Relaxed structures from a DFT study of the aqueous equilibrium [Ni(H2O)6]²⁺ + C4H2O4²⁻ ⇌ [Ni(C4H2O4)(H2O)5] + H2O; ligand, in any protonation state: maleate

They can include metastable forms and fragments. Learned potentials proposed many of the starting structures.

A dissolved species (4 C, 12 H, 1 Ni and 9 O atoms, triplet), relaxed in B3LYP-D4 in a continuum of water:
26
pbc="F F F"
Ni 1.107 -0.383 -0.357
O -2.831 1.731 -1.555
C -2.664 0.776 -0.766
O -2.289 -0.393 -1.11
C -3 1.032 0.683
C -2.133 1.152 1.702
C -0.665 0.934 1.571
O -0.143 1.049 0.411
O -0.02 0.603 2.604
H -4.07 1.164 0.88
H -2.503 1.341 2.713
O -0.371 -1.821 0.071
O 1.987 -0.699 1.508
O 2.398 -1.819 -1.186
O 0.166 -0.206 -2.227
O 2.497 1.085 -0.916
H -0.459 -2.008 1.018
H -1.224 -1.385 -0.206
H 2.85 -0.264 1.588
H 1.359 -0.18 2.093
H 2.552 -2.574 -0.596
H 2.044 -2.204 -2.005
H -0.81 -0.23 -2.043
H 0.332 0.655 -2.642
H 3.419 0.783 -0.899
H 2.47 1.862 -0.334

A dissolved species (4 C, 12 H, 1 Ni and 9 O atoms, triplet), relaxed in B3LYP-D4 in a continuum of water:
26
pbc="F F F"
Ni 1.131 -0.243 -0.279
O -2.849 1.685 -1.756
C -2.668 0.773 -0.92
O -2.224 -0.389 -1.199
C -3.075 1.073 0.502
C -2.26 1.264 1.553
C -0.781 1.094 1.501
O -0.205 1.174 0.365
O -0.178 0.835 2.58
H -4.157 1.179 0.645
H -2.685 1.483 2.536
O -0.328 -1.705 0.137
O 1.97 -0.342 1.624
O 2.408 -1.743 -1.015
O 0.271 -0.057 -2.181
O 2.553 1.211 -0.803
H -0.468 -1.847 1.086
H -1.174 -1.306 -0.211
H 1.249 0.097 2.168
H 2.053 -1.247 1.963
H 3.295 -1.732 -0.618
H 2.064 -2.635 -0.845
H 0.549 -0.759 -2.79
H -0.705 -0.184 -2.051
H 2.853 1.154 -1.725
H 3.362 1.168 -0.268

A dissolved species (4 C, 12 H, 1 Ni and 9 O atoms, triplet), relaxed in B3LYP-D4 in a continuum of water:
26
pbc="F F F"
Ni 0.655 0.498 0.812
O -1.639 0.691 -1.803
C -1.209 -0.174 -2.636
O -0.548 0.093 -3.662
C -1.571 -1.624 -2.426
C -1.061 -2.459 -1.505
C -0.104 -2.04 -0.443
O 0.551 -0.958 -0.621
O -0.017 -2.752 0.595
H -2.302 -2.012 -3.145
H -1.404 -3.496 -1.462
O -1.449 0.375 0.84
O 0.865 -0.947 2.302
O 0.588 1.999 2.281
O 0.538 1.901 -0.745
O 2.751 0.604 0.694
H -1.705 0.435 -0.123
H -1.878 1.127 1.277
H 0.566 -1.765 1.806
H 0.235 -0.83 3.03
H 1.449 2.168 2.699
H 0.292 2.865 1.954
H 0.381 2.808 -0.441
H -0.267 1.648 -1.269
H 3.09 1.486 0.47
H 3.196 0.36 1.522

A dissolved species with 12 outer waters (4 C, 36 H, 1 Ni and 21 O atoms, triplet), relaxed in B3LYP-D4 in a continuum of water:
62
pbc="F F F"
Ni 0.736 -0.438 -0.616
O -2.326 2.832 -1.853
C -2.765 1.772 -1.33
O -2.853 0.668 -1.937
C -3.297 1.859 0.079
C -2.687 1.423 1.195
C -1.347 0.779 1.193
O -0.66 0.883 0.124
O -0.939 0.178 2.226
H -4.286 2.323 0.159
H -3.185 1.513 2.162
O -0.548 -2.07 -0.286
O 1.525 -0.646 1.317
O 2.226 -1.653 -1.427
O -0.222 -0.166 -2.482
O 2.049 1.154 -1.104
H -0.586 -2.358 0.662
H -1.507 -1.878 -0.494
H 2.284 -0.026 1.509
H 0.756 -0.328 1.852
H 2.364 -2.511 -0.944
H 1.93 -1.93 -2.324
H -1.185 -0.058 -2.315
H 0.018 0.722 -2.859
H 2.875 1.065 -0.603
H 1.683 2.032 -0.844
O 2.297 3.391 2.115
H 1.69 3.419 1.331
H 2.864 4.172 2.026
O 0.094 -4.286 -1.74
H -0.232 -3.523 -1.199
H -0.628 -4.932 -1.75
O -0.032 2.401 -3.336
H -0.877 2.611 -2.868
H 0.647 2.873 -2.83
O 3.542 0.987 1.937
H 4.274 1.041 1.303
H 3.158 1.902 1.979
O 2.475 -4.094 -0.251
H 2.248 -3.902 0.688
H 1.641 -4.396 -0.67
O -2.438 0.054 4.54
H -1.904 0.107 3.712
H -1.904 -0.484 5.143
O 0.855 -2.432 -3.736
H 0.314 -1.66 -3.464
H 0.504 -3.175 -3.199
O -1.252 5.068 -0.782
H -1.753 4.295 -1.149
H -1.096 5.649 -1.541
O -0.881 -2.723 2.339
H 0.049 -2.96 2.545
H -0.947 -1.769 2.537
O 0.677 3.262 -0.061
H 0.117 4.02 -0.357
H 0.046 2.516 0.048
O 1.866 -3.163 2.294
H 1.886 -2.221 1.991
H 2.503 -3.227 3.021
O -3.154 -1.663 -0.712
H -3.56 -1.542 0.159
H -3.142 -0.754 -1.121
